Relaxed surfaces of IrCu11Ni14Co18 (R-3m)

Miller indices refer to the conventional cell with roughly a = 5.0 Å, c = 66.9 Å. A slab's termination, or an adsorbate's site, needn't be the most stable one. Unless it was free, the lattice is the bulk crystal's, which may come from another functional.

A (0001) slab (18 Co, 11 Cu, 1 Ir and 14 Ni atoms, net moment 40 μB), relaxed in RPBE with the first 28 atoms held:
44
Lattice="5.0855 0 0 -2.5427 4.4041 0 0 0 34.8724" pbc="T T F"
Co 1.268 0.732 11.295
Co 3.818 0.732 11.295
Ni 0 2.936 11.31
Co 2.543 2.94 11.295
Co 0 1.453 13.304
Ni 2.543 1.468 13.308
Co -1.285 3.678 13.304
Co 1.285 3.678 13.304
Co 1.259 0.727 15.338
Co 3.826 0.727 15.338
Ni 0 2.936 15.33
Co 2.543 2.95 15.338
Co 0 1.454 17.354
Ni 2.543 1.468 17.362
Co -1.284 3.677 17.354
Co 1.284 3.677 17.354
Co 1.258 0.726 19.388
Co 3.828 0.726 19.388
Ni 0 2.936 19.383
Co 2.543 2.952 19.388
Co 0 1.464 21.396
Ni 2.543 1.468 21.382
Co -1.275 3.672 21.396
Co 1.275 3.672 21.396
Ni 1.268 0.732 23.418
Ni 3.817 0.732 23.418
Ni 0 2.936 23.428
Ni 2.543 2.94 23.418
Cu 0 0 7.191
Cu 2.543 0 7.176
Cu -1.271 2.202 7.176
Cu 1.271 2.202 7.176
Ni 0 1.467 9.278
Ni 2.543 1.468 9.276
Ni -1.272 3.671 9.278
Ni 1.272 3.671 9.278
Cu -1.262 2.208 25.523
Cu 1.262 2.208 25.523
Cu 0 4.393 25.523
Cu 0 0 25.561
Ir 2.543 1.468 27.61
Cu 0 1.476 27.773
Cu -1.265 3.666 27.773
Cu 1.265 3.666 27.773

A (0001) slab with C added as an adsorbate (1 C, 18 Co, 11 Cu, 1 Ir and 14 Ni atoms, net moment 39.8 μB), relaxed in RPBE with the first 36 atoms held:
45
Lattice="5.0855 0 0 -2.5427 4.4041 0 0 0 34.8724" pbc="T T F"
Cu 0 0 5.941
Cu 2.543 0 5.926
Cu -1.271 2.202 5.926
Cu 1.271 2.202 5.926
Ni 0 1.467 8.028
Ni 2.543 1.468 8.026
Ni -1.272 3.671 8.028
Ni 1.272 3.671 8.028
Co 1.268 0.732 10.045
Co 3.818 0.732 10.045
Co 2.543 2.94 10.045
Ni 0 2.936 10.06
Co 0 1.453 12.054
Ni 2.543 1.468 12.058
Co -1.285 3.678 12.054
Co 1.285 3.678 12.054
Co 1.259 0.727 14.088
Co 3.826 0.727 14.088
Ni 0 2.936 14.08
Co 2.543 2.95 14.088
Co 0 1.454 16.104
Ni 2.543 1.468 16.112
Co -1.284 3.677 16.104
Co 1.284 3.677 16.104
Co 1.258 0.726 18.138
Co 3.828 0.726 18.138
Ni 0 2.936 18.133
Co 2.543 2.952 18.138
Co 0 1.464 20.146
Ni 2.543 1.468 20.132
Co -1.275 3.672 20.146
Co 1.275 3.672 20.146
Ni 1.268 0.732 22.168
Ni 3.817 0.732 22.168
Ni 0 2.936 22.178
Ni 2.543 2.94 22.168
Cu 0.002 0.001 24.315
Cu -1.249 2.215 24.293
Cu 1.264 2.193 24.256
Cu -0.011 4.402 24.256
Ir 2.434 1.405 26.441
Cu 1.178 3.616 26.374
Cu -0.158 1.406 26.667
Cu -1.405 3.564 26.667
C 1.386 0.8 27.748

A (0001) slab with C added as an adsorbate (1 C, 18 Co, 11 Cu, 1 Ir and 14 Ni atoms, net moment 39.7 μB), relaxed in RPBE with the first 36 atoms held:
45
Lattice="5.0855 0 0 -2.5427 4.4041 0 0 0 34.8724" pbc="T T F"
Cu 0 0 5.941
Cu 2.543 0 5.926
Cu -1.271 2.202 5.926
Cu 1.271 2.202 5.926
Ni 0 1.467 8.028
Ni 2.543 1.468 8.026
Ni -1.272 3.671 8.028
Ni 1.272 3.671 8.028
Co 1.268 0.732 10.045
Co 3.818 0.732 10.045
Co 2.543 2.94 10.045
Ni 0 2.936 10.06
Co 0 1.453 12.054
Ni 2.543 1.468 12.058
Co -1.285 3.678 12.054
Co 1.285 3.678 12.054
Co 1.259 0.727 14.088
Co 3.826 0.727 14.088
Ni 0 2.936 14.08
Co 2.543 2.95 14.088
Co 0 1.454 16.104
Ni 2.543 1.468 16.112
Co -1.284 3.677 16.104
Co 1.284 3.677 16.104
Co 1.258 0.726 18.138
Co 3.828 0.726 18.138
Ni 0 2.936 18.133
Co 2.543 2.952 18.138
Co 0 1.464 20.146
Ni 2.543 1.468 20.132
Co -1.275 3.672 20.146
Co 1.275 3.672 20.146
Ni 1.268 0.732 22.168
Ni 3.817 0.732 22.168
Ni 0 2.936 22.178
Ni 2.543 2.94 22.168
Cu -1.267 2.213 24.253
Cu 1.264 2.206 24.271
Cu -0.008 4.393 24.253
Cu 5.054 0.018 24.358
Ir 2.579 1.446 26.438
Cu -1.228 3.644 26.381
Cu -0.023 1.453 26.684
Cu 1.272 3.696 26.682
C 1.54 2.046 27.75
